Relaxed surfaces of La2O3 (P-3m1)

Miller indices refer to the conventional cell with roughly a = 3.9 Å, c = 6.1 Å. A slab's termination, or an adsorbate's site, needn't be the most stable one. Unless it was free, the lattice is the bulk crystal's, which may come from another functional.

A (0001) slab (4 La and 6 O atoms), relaxed in r2SCAN:
10
Lattice="3.9355 0 0 -1.9677 3.4082 0 0 0 26.1018" pbc="T T F"
O 0 2.272 7.872
La 1.968 1.136 8.48
O 0 0 10
La 0 2.272 11.496
O 1.968 1.136 12.157
O 0 2.272 13.945
La 1.968 1.136 14.606
O 0 0 16.102
La 0 2.272 17.621
O 1.968 1.136 18.23

A (0001) slab with F added as an adsorbate (1 F, 12 La and 18 O atoms, net moment 1 μB), relaxed in r2SCAN with the first 21 atoms held:
31
Lattice="0 6.8164 0 -5.9032 3.4082 0 0 0 26.1018" pbc="T T F"
O -3.935 2.272 6.622
O 0 2.272 6.622
O -1.968 5.68 6.622
La -1.968 1.136 7.23
La -3.935 4.544 7.23
La 0 4.544 7.23
O 0 0 8.75
O -1.968 3.408 8.75
O -3.935 6.816 8.75
La -3.935 2.272 10.246
La 0 2.272 10.246
La -1.968 5.68 10.246
O -1.968 1.136 10.907
O -3.935 4.544 10.907
O 0 4.544 10.907
O -3.935 2.272 12.695
O 0 2.272 12.695
O -1.968 5.68 12.695
La -1.968 1.136 13.356
La -3.935 4.544 13.356
La 0 4.544 13.356
O -0.186 6.656 14.816
O -1.776 3.292 14.909
O -3.822 7.107 14.854
O -4.402 4.483 15.891
La -2.054 5.579 16.42
La -3.94 8.965 16.421
La -0.358 2.39 16.58
O -0.003 4.62 17.064
O -2.015 7.709 17.14
F -2.523 3.645 17.782

A (0001) slab with F added as an adsorbate (1 F, 12 La and 18 O atoms, net moment 1 μB), relaxed in r2SCAN with the first 21 atoms held:
31
Lattice="0 6.8164 0 -5.9032 3.4082 0 0 0 26.1018" pbc="T T F"
O -3.935 2.272 6.622
O 0 2.272 6.622
O -1.968 5.68 6.622
La -1.968 1.136 7.23
La -3.935 4.544 7.23
La 0 4.544 7.23
O 0 0 8.75
O -1.968 3.408 8.75
O -3.935 6.816 8.75
La -3.935 2.272 10.246
La 0 2.272 10.246
La -1.968 5.68 10.246
O -1.968 1.136 10.907
O -3.935 4.544 10.907
O 0 4.544 10.907
O -3.935 2.272 12.695
O 0 2.272 12.695
O -1.968 5.68 12.695
La -1.968 1.136 13.356
La -3.935 4.544 13.356
La 0 4.544 13.356
O -2.184 3.531 14.775
O -3.716 6.94 14.777
O -5.902 9.977 14.773
La -3.934 2.272 16.317
La -1.969 5.682 16.317
O -3.919 4.534 16.978
O 0 4.559 16.97
O -1.981 7.945 16.979
La -5.901 5.681 17.497
F -5.898 5.691 19.599

A (0001) slab (12 La and 18 O atoms), relaxed in r2SCAN with the first 21 atoms held:
30
Lattice="0 6.8164 0 -5.9032 3.4082 0 0 0 26.1018" pbc="T T F"
O -3.935 2.272 6.622
O 0 2.272 6.622
O -1.968 5.68 6.622
La -1.968 1.136 7.23
La -3.935 4.544 7.23
La 0 4.544 7.23
O 0 0 8.75
O -1.968 3.408 8.75
O -3.935 6.816 8.75
La -3.935 2.272 10.246
La 0 2.272 10.246
La -1.968 5.68 10.246
O -1.968 1.136 10.907
O -3.935 4.544 10.907
O 0 4.544 10.907
O -3.935 2.272 12.695
O 0 2.272 12.695
O -1.968 5.68 12.695
La -1.968 1.136 13.356
La -3.935 4.544 13.356
La 0 4.544 13.356
O -5.903 3.409 14.852
O -1.972 3.409 14.851
O -3.935 6.814 14.852
La -3.936 2.273 16.369
La 0 2.271 16.37
La -1.969 5.68 16.369
O -1.969 1.136 16.975
O -3.936 4.544 16.979
O -0.002 4.543 16.973
